Relaxed structures: amorphous Zr94Sc6 oxide

A learned potential made each cell by melting and quenching, and DFT then relaxed it at 0 K.

A cell of the glass, with its volume free (O67Sc2Zr32), relaxed in r2SCAN+rVV10:
101
Lattice="10.776 0 0 0 10.776 0 0 0 10.776" pbc="T T T"
O 2.883 3.405 0.075
O 4.273 1.117 0.215
O 5.523 3.539 0.341
O 7.066 1.071 0.367
O 3.064 9.146 0.507
O 8.313 9.429 0.625
O 10.269 0.489 0.683
Zr 4.431 7.523 0.905
O 5.809 9.067 0.931
O 8.419 6.762 0.971
O 10.665 3.616 1.078
Zr 1.351 10.229 1.095
O 1.247 5.764 1.217
Zr 6.595 5.027 1.305
O 4.059 5.38 1.3
O 10.743 8.58 1.379
O 1.868 1.355 1.591
Zr 8.489 0.489 1.734
Zr 4.131 2.632 1.812
Zr 9.925 5.468 1.777
Zr 7.517 8.236 2.089
O 6.036 6.783 2.28
O 8.253 4.492 2.422
O 3.57 7.42 2.747
O 9.391 2.046 2.85
Zr 0.646 2.613 2.752
O 5.906 3.525 2.799
O 2.62 3.604 2.849
Zr 2.421 5.646 2.799
O 1.563 9.735 3.045
O 4.281 1.058 3.054
O 8.812 9.775 3.181
O 7.159 0.976 3.364
O 9.021 7.144 3.374
Zr 10.604 8.59 3.446
O 0.144 4.592 3.5
Zr 7.65 2.971 3.714
O 1.099 7.03 3.808
O 6.573 8.623 4.009
Zr 3.007 0.012 4.059
O 1.378 1.284 4.236
Zr 4.922 7.347 4.341
O 6.279 5.86 4.781
O 3.558 8.914 4.945
Zr 7.263 10.425 4.939
O 3.395 6.095 5.081
O 8.353 4.283 5.3
Zr 8.051 6.983 5.289
O 0.388 9.096 5.441
O 10.274 2.628 5.623
O 1.7 3.742 5.642
Zr 10.619 4.758 5.669
Zr 1.858 7.624 5.673
O 6.829 2.439 5.776
O 9.86 6.604 5.865
O 3.18 0.612 5.996
O 4.532 3.488 6.046
O 8.246 8.834 5.999
O 5.651 10.77 6.044
O 8.66 0.516 6.129
Zr 1.368 1.788 6.199
Zr 6.299 4.478 6.277
O 5.461 7.835 6.459
O 1.375 5.991 6.676
Zr 8.702 2.456 6.874
Zr 2.998 4.68 6.865
Sc 4.349 9.47 6.904
Sc 9.814 9.78 6.871
Zr 4.807 1.674 7.097
O 7.441 6.077 7.135
O 0.204 0.666 7.423
O 2.602 8.536 7.371
O 2.746 2.463 7.628
O 9.924 4.26 7.64
O 4.878 5.481 7.824
O 7.297 3.733 7.968
Zr 6.067 7.144 8.346
O 3.928 0.211 8.522
O 6.321 0.921 8.579
O 4.827 2.969 8.842
O 2.396 4.845 8.829
Zr 8.628 5.245 8.829
O 8.803 1.954 8.904
O 5.212 8.878 8.915
O 9.539 9.743 8.9
O 8.089 7.277 9.108
Zr 10.351 0.814 9.418
Zr 2.404 8.575 9.36
O 0.833 2.479 9.52
O 0.62 7.991 9.53
Zr 2.801 1.682 9.579
Zr 6.795 2.59 9.713
O 1.584 10.69 9.8
Zr 4.19 4.834 9.92
O 3.436 6.927 9.947
Zr 5.516 10.546 10.144
O 10.157 5.707 10.18
Zr 0.972 4.375 10.252
O 5.835 6.192 10.316
Zr 9.522 8.133 10.296
O 7.86 4.275 10.459

A cell of the glass, with its volume free (O67Sc2Zr32), relaxed in r2SCAN+rVV10:
101
Lattice="10.7399 0 0 0 10.7399 0 0 0 10.7399" pbc="T T T"
O 7.419 8.285 0.027
Zr 0.328 9.779 0.013
Zr 9.106 2.394 0.144
O 3.341 3.245 0.231
Zr 8.404 5.753 0.341
O 3.988 5.762 0.382
O 3.834 8.59 0.378
Zr 5.117 2.134 0.667
O 7.216 1.756 0.83
O 0.605 3.375 0.785
O 1.522 6.428 0.963
O 9.171 10.091 1.096
O 9.563 7.178 1.3
Zr 2.397 4.671 1.41
O 3.512 0.916 1.467
O 5.915 3.814 1.497
O 0.93 0.725 1.585
O 8.821 4.154 1.627
O 0.884 8.962 1.715
Zr 4.61 9.765 1.683
Zr 5.424 5.786 1.878
O 6.627 9.891 1.853
O 9.288 1.845 2.139
O 7.381 6.424 2.138
Zr 8.012 8.397 2.149
Zr 0.42 7.205 2.622
O 5.005 7.78 2.669
O 2.179 2.914 2.821
Zr 7.299 2.935 2.809
Zr 10.62 3.358 2.827
Zr 10.164 0.023 2.916
O 3.78 5.037 2.869
O 1.072 5.106 3.149
Zr 2.378 0.856 3.22
O 5.807 1.634 3.169
O 9.494 8.888 3.534
O 4.011 10.218 3.654
O 6.524 4.636 3.801
O 0.159 1.786 4.051
O 1.147 10.267 4.138
O 8.96 3.561 4.184
Sc 8.046 5.897 4.204
O 9.945 6.285 4.209
O 8.66 0.412 4.333
O 7.323 7.916 4.258
O 1.331 7.656 4.378
Zr 2.975 3.936 4.461
Zr 5.199 8.339 4.602
O 3.052 1.622 5.025
Zr 5.246 1.164 5.104
O 4.71 3.285 5.071
O 6.239 10 5.277
O 2.8 5.738 5.415
Zr 9.191 1.991 5.491
Zr 0.77 5.904 5.498
Zr 8.271 9.383 5.48
O 5.332 6.546 5.605
O 6.914 2.355 5.749
O 1.302 3.718 5.747
O 3.612 8.492 5.842
Zr 1.659 9.181 5.78
Zr 5.965 4.57 6.008
O 7.878 5.37 6.103
O 0.111 1.228 6.638
O 10.367 9.354 6.619
O 8.188 0.356 6.825
Zr 1.936 1.935 6.823
O 1.391 7.425 6.942
Zr 3.657 6.704 7.049
O 8.163 8.139 7.137
O 2.457 10.645 7.142
O 10.31 5.795 7.172
O 4.991 0.96 7.271
O 4.327 4.586 7.271
O 9.055 2.768 7.429
Sc 6.709 1.952 7.895
Zr 8.729 4.694 7.851
O 6.713 4.085 7.956
Zr 10.249 7.77 8.013
Zr 9.671 0.432 8.116
O 5.454 6.617 8.278
O 3.519 8.417 8.474
O 2.162 2.33 8.705
Zr 3.948 10.302 8.652
Zr 6.969 7.744 8.802
O 6.25 9.614 8.801
O 2.957 5.822 8.85
O 8.773 6.562 9.108
Zr 4.898 4.756 9.241
O 9.521 9.485 9.223
O 8.073 1.16 9.347
O 5.407 2.706 9.506
O 0.821 8.082 9.613
O 8.917 4.094 9.847
O 10.58 1.173 9.959
O 2.212 10.604 9.951
Zr 2.677 7.303 10.163
O 6.472 5.715 10.496
O 5.221 0.163 10.611
Zr 1.851 1.811 10.65
Zr 7.245 10.363 10.566

A cell of the glass, with its volume free (O67Sc2Zr32), relaxed in r2SCAN+rVV10:
101
Lattice="10.8083 0 0 0 10.8083 0 0 0 10.8083" pbc="T T T"
O 3.038 8.276 0.004
O 6.988 9.434 0.28
O 2.396 0.043 0.385
O 8.805 5.002 0.443
O 0.864 7.22 0.388
Sc 4.113 3.455 0.461
Zr 6.684 0.722 0.596
Zr 6.957 7.517 0.958
O 9.14 7.747 1.095
Zr 7.161 4 1.224
Zr 2.694 6.545 1.22
Sc 4.014 9.685 1.265
O 0.213 9.876 1.255
O 5.717 2.509 1.536
Zr 10.395 4.266 1.568
O 4.819 7.305 1.665
O 8.288 0.369 1.942
Zr 1.475 0.62 2.07
O 0.558 2.571 2.111
O 5.471 0.024 2.23
O 3.229 2.132 2.243
O 3.841 4.785 2.346
O 1.278 5.143 2.346
O 7.062 5.885 2.251
Zr 9.443 9.241 2.5
O 8.691 3.338 2.609
O 7.383 8.528 2.685
O 2.706 9.998 2.857
O 9.769 5.585 3.103
O 2.372 7.248 3.102
O 10.632 0.246 3.326
Zr 5.203 6.008 3.285
Zr 2.215 3.545 3.385
Zr 8.972 1.484 3.507
Zr 5.089 2.161 3.571
O 6.25 4.045 3.605
Zr 6.441 9.942 3.747
O 10.791 8.444 3.751
Zr 0.52 6.543 4.121
O 5.024 8.389 4.062
Zr 8.125 5.081 4.153
O 7.034 1.367 4.264
O 8.436 10.09 4.375
Zr 2.998 8.595 4.486
O 4.726 0.43 4.637
O 1.386 1.973 4.571
O 3.738 3.076 4.763
O 6.82 6.431 4.819
O 1.653 4.732 5.124
O 4.258 6.251 5.074
Zr 0.504 10.78 5.276
O 9.516 1.219 5.495
O 2.425 10.285 5.512
O 8.837 3.887 5.557
O 9.722 6.62 5.577
O 1.695 7.353 5.628
O 6.349 9.66 5.874
Zr 5.769 7.609 6.053
Zr 7.744 0.431 6.158
Zr 2.062 2.656 6.405
Zr 2.893 5.901 6.476
O 3.894 8.502 6.481
Zr 4.367 10.678 6.497
O 10.598 9.505 6.652
O 0.803 1.116 7.006
O 6.156 1.324 7.028
Zr 9.483 7.792 7.18
O 3.381 1.363 7.45
Zr 9.389 4.028 7.414
O 7.343 7.52 7.444
O 3.063 4.128 7.481
O 4.91 6.411 7.616
O 8.408 9.875 7.648
O 0.566 3.655 7.667
O 8.829 1.996 7.904
Zr 10.138 0.321 8.11
O 7.375 4.267 8.154
O 9.678 5.936 8.242
O 5.162 9.676 8.228
O 2.323 6.557 8.381
Zr 6.794 2.335 8.739
Zr 3.74 8.117 8.785
O 2.538 9.784 8.803
Zr 6.432 5.943 8.925
O 10.358 8.344 9.115
Zr 6.925 9.226 9.061
Zr 1.886 4.478 9.208
O 7.198 0.416 9.419
Zr 3.363 0.892 9.515
O 4.999 2.344 9.672
O 0.182 0.239 9.756
O 5.487 7.663 9.813
O 7.836 7.14 9.863
O 2.502 2.698 10.087
Zr 9.9 6.605 10.298
Zr 1.058 9.219 10.353
O 0.321 4.765 10.462
O 5.939 4.895 10.627
O 3.208 5.167 10.61
O 4.793 10.797 10.615
O 7.641 2.51 10.684

A cell of the glass, with its volume free (O67Sc2Zr32), relaxed in r2SCAN+rVV10:
101
Lattice="10.7562 0 0 0 10.7562 0 0 0 10.7562" pbc="T T T"
O 9.843 4.385 0.257
O 4.167 2.497 0.377
O 5.904 0.244 0.456
Zr 9.753 2.299 0.464
Zr 7.722 5.12 0.538
Zr 4.522 6.123 0.514
Zr 9.811 8.546 0.562
O 3.127 10.447 0.582
O 1.172 2.341 0.709
O 3.226 7.622 0.859
O 7.799 9.248 0.876
O 0.214 10.3 0.978
O 8.712 6.858 1.124
O 8.244 1.324 1.312
O 6.662 3.468 1.362
O 1.162 5.235 1.694
Zr 2.591 3.465 1.787
O 6.199 6.186 1.843
O 0.625 7.818 1.813
Zr 4.506 0.458 2.026
O 3.759 5.252 2.29
O 9.777 2.855 2.621
Zr 2.297 6.925 2.639
O 5.59 9.552 2.554
Zr 7.422 10.372 2.555
O 8.363 4.901 2.658
O 9.335 9.043 2.686
Zr 0.583 9.62 2.946
O 6.285 1.288 3.004
O 3.698 2.264 2.955
Zr 7.614 2.81 3.011
Zr 8.06 7.235 3.047
Zr 10.47 4.849 3.216
O 2.376 8.829 3.337
O 1.364 3.333 3.428
O 1.194 0.678 3.726
Zr 5.356 5.441 3.67
O 3.827 0.042 3.884
O 9.583 6.566 4.092
O 8.926 0.852 4.154
O 1.263 6.121 4.182
O 3.958 7.005 4.226
O 7.546 9.067 4.283
Zr 10.631 2.041 4.365
O 6.423 3.803 4.42
O 6.68 6.699 4.527
Zr 2.953 1.606 4.796
Zr 3.703 9.096 4.926
O 0.152 8.998 4.975
O 10.133 3.95 5.057
O 4.069 4.52 5.057
Sc 9.095 9.936 5.409
Zr 0.078 7.021 5.691
O 1.346 2.364 5.939
Zr 6.724 8.199 6.027
O 5.352 9.724 5.988
O 2.637 10.573 6.012
O 4.579 1.753 6.096
O 2.342 8.007 6.121
Zr 3.267 6.079 6.151
O 8.803 7.873 6.297
Zr 5.492 3.562 6.358
O 1.394 5.592 6.631
O 4.999 7.122 6.665
O 10.374 0.062 6.813
O 7.668 10.41 6.798
O 7.128 2.438 6.988
Zr 0.46 3.846 7.011
Zr 1.244 9.627 7.08
O 6.645 5.081 7.182
Zr 5.861 0.561 7.348
O 9.663 5.41 7.388
O 0.193 7.947 7.536
O 9.65 2.732 7.633
O 4.027 4.604 7.615
Sc 9.021 0.861 8.087
Zr 8.177 4.085 8.052
O 7.018 7.985 8.124
Zr 9.131 7.343 8.323
Zr 5.673 6.431 8.52
O 5.205 2.361 8.68
O 5.015 9.97 8.785
O 2.41 1.668 8.907
O 1.253 4.104 8.888
O 1.944 9.644 9.04
O 7.218 0.662 9.105
O 3.731 6.952 9.1
Zr 3.413 3.311 9.24
O 7.961 5.87 9.338
O 8.968 9.111 9.417
O 10.287 1.079 9.699
O 7.99 3.163 9.916
Zr 3.663 8.864 9.925
Zr 6.889 9.478 9.874
O 10.587 7.036 9.957
O 5.687 4.968 10.064
Zr 1.532 0.582 10.327
Zr 0.774 5.344 10.405
O 5.64 7.832 10.354
Zr 6.207 2.099 10.485
O 2.896 4.765 10.693

A cell of the glass, with its volume free (O67Sc2Zr32), relaxed in r2SCAN+rVV10:
101
Lattice="10.7084 0 0 0 10.7084 0 0 0 10.7084" pbc="T T T"
O 1.802 3.765 0.043
Zr 8.005 3.678 0.111
O 9.953 10.373 0.06
O 10.314 7.352 0.434
Zr 5.544 1.338 0.542
O 4.512 7.877 0.746
O 2.043 0.808 0.775
O 1.867 8.808 0.801
O 9.38 2.177 0.93
O 2.473 6 0.981
O 4.367 10.398 1.17
O 7.046 0.071 1.294
O 6.193 6.137 1.392
O 8.884 4.909 1.47
Sc 6.199 8.977 1.49
Zr 0.141 0.779 1.593
O 3.935 2.479 1.652
O 6.683 2.728 1.712
Zr 1.064 7.234 1.724
O 8.186 8.234 1.802
Zr 2.336 4.051 1.947
O 0.928 2.554 2.41
Zr 4.24 6.821 2.478
O 9.299 0.052 2.721
Zr 3.154 0.72 2.714
Sc 10.007 3.732 2.689
Zr 7.76 6.118 2.663
O 4.005 4.862 2.795
O 0.882 5.201 2.937
Zr 7.579 1.171 3.046
O 1.271 10.518 3.117
O 5.342 0.94 3.2
O 2.63 7.699 3.291
O 5.675 8.005 3.34
Zr 5.11 3.211 3.438
O 0.078 7.801 3.543
O 6.67 4.687 3.629
Zr 9.136 9.029 3.708
O 8.883 2.538 3.843
O 3.178 2.323 4.078
O 9.236 5.084 4.067
O 8.058 7.428 4.242
O 3.555 10.126 4.275
Zr 1.69 9.096 4.546
O 7.455 10.231 4.552
O 6.543 2.211 4.776
Zr 0.274 5.824 4.998
Zr 7.826 3.819 5.196
O 4.53 4.081 5.231
Zr 5.311 0.216 5.257
O 10.219 9.775 5.303
Zr 6.399 7.675 5.406
O 4.588 6.78 5.65
O 1.242 4.285 5.774
O 7.099 5.728 5.974
O 1.463 7.298 5.958
Zr 2.921 2.991 6.104
O 9.696 6.562 6.431
O 5.115 9.122 6.416
O 4.254 1.275 6.522
O 1.258 1.745 6.5
O 2.283 9.543 6.492
O 9.268 4.106 6.611
Zr 8.706 10.282 6.688
O 7.623 8.582 6.801
Zr 5.157 5.088 6.883
O 6.687 0.436 7.008
Zr 3.372 7.788 7.082
O 6.799 3.66 7.301
O 9.476 1.293 7.444
O 3.288 5.788 7.519
Zr 1.128 0.095 7.588
O 4.317 3.424 7.601
Zr 0.051 3.27 7.71
Zr 8.174 5.614 7.823
Zr 0.117 7.357 7.878
O 10.405 9.399 7.89
O 6.223 6.64 8.038
Zr 5.666 2.007 8.06
O 2.059 3.441 8.287
Zr 6.23 9.314 8.34
O 0.343 5.336 8.465
O 1.965 7.514 8.816
O 8.995 7.233 8.872
O 4.415 8.274 8.88
O 8.165 10.126 8.888
O 2.599 0.039 8.965
O 0.483 1.548 9.168
O 9.274 3.367 9.247
Zr 2.313 5.37 9.316
O 5.402 0.034 9.425
Zr 9.111 1.149 9.537
O 7.102 2.004 9.814
O 4.422 2.24 9.767
O 7.307 5.201 9.753
Zr 2.423 2.041 9.866
O 4.267 5.23 9.859
Zr 5.669 6.524 10.09
O 6.817 8.383 10.253
Zr 3.313 9.381 10.373
Zr 8.906 8.588 10.472

A cell of the glass, with its volume free (O67Sc2Zr32), relaxed in r2SCAN+rVV10:
101
Lattice="10.8267 0 0 0 10.8267 0 0 0 10.8267" pbc="T T T"
O 7.65 4.679 0.143
Zr 10.31 0.326 0.334
Zr 4.681 3.109 0.484
O 3.968 10.544 0.481
O 8.783 1.894 0.611
O 0.827 2.199 0.672
O 10.565 8.94 0.932
O 2.575 4.427 0.993
O 2.124 7.542 0.963
Zr 8.565 8.185 1.247
O 4.753 5.938 1.271
Zr 5.535 9.645 1.357
Zr 2.382 0.812 1.485
Zr 0.717 4.1 1.627
Zr 8.05 3.464 1.808
O 6.094 3.207 1.862
O 9.674 4.841 1.881
O 7.07 6.859 1.875
O 7.514 9.684 2.049
O 3.575 2.322 2.055
O 0.41 0.321 2.229
Sc 0.853 7.972 2.519
O 5.697 0.48 2.645
O 4.802 8.542 2.747
O 0.866 6.004 2.973
O 9.567 7.668 2.977
Zr 5.209 6.652 3.11
O 2.909 0.196 3.309
O 8.456 1.813 3.334
O 0.516 2.987 3.37
Zr 7.386 0.072 3.708
Zr 4.474 1.779 3.834
O 8.254 4.234 3.822
Zr 10.404 1.17 3.883
Zr 9.697 5.725 3.876
O 9.353 10.253 3.926
O 3.581 5.824 4.029
O 2.056 8.423 4.052
O 5.77 3.194 4.56
O 3.152 3.018 4.717
O 5.908 6.045 4.9
Sc 1.859 6.434 4.869
O 8.296 6.65 5.035
O 7.016 9.296 5.02
Zr 8.98 8.596 5.084
Zr 2.71 10.019 5.14
O 1.159 1.052 5.292
Zr 7.748 2.962 5.305
O 0.182 4.963 5.258
O 10.75 7.551 5.28
O 4.387 0.455 5.402
Zr 1.281 3.257 5.438
O 6.969 1.039 5.521
Zr 4.519 4.535 5.616
O 9.722 2.039 5.77
O 2.484 4.813 6.209
O 4.171 8.934 6.151
O 9.839 9.941 6.502
O 7.217 4.425 6.586
Zr 6.974 6.539 6.628
Zr 5.855 10.331 6.567
O 1.428 9.812 6.747
O 2.024 7.15 6.921
Zr 0.096 0.684 7.14
O 4.87 3.241 7.21
O 4.862 5.989 7.185
O 8.612 7.929 7.181
Zr 0.166 8.194 7.209
O 0.729 3.266 7.492
O 6.166 8.37 7.684
Zr 4.056 7.759 7.823
Zr 1.318 5.315 7.851
O 10.262 6.052 8.008
O 7.538 10.756 8.135
O 4.9 0.026 8.216
O 1.871 1.103 8.225
Zr 6.141 3.916 8.467
O 8.237 3.265 8.69
O 7.114 5.857 8.701
Zr 7.996 8.917 8.913
O 10.414 8.918 9.023
O 2.797 9.036 9.001
O 10.217 1.232 9.162
O 2.5 4.38 9.183
Zr 3.325 0.148 9.279
O 1.633 6.738 9.397
Zr 7.982 1.438 9.522
Zr 1.352 2.703 9.486
Zr 9.11 5.138 9.478
O 4.557 7.142 9.742
O 6.095 2.232 9.921
O 4.974 4.658 10.026
O 10.801 4.287 10.234
O 3.159 1.972 10.341
O 8.691 7.096 10.319
Zr 1.209 8.544 10.261
O 8.583 10.272 10.465
Zr 3.123 5.953 10.641
O 6.615 8.541 10.643
O 1.438 10.619 10.63
Zr 6.326 6.363 10.743
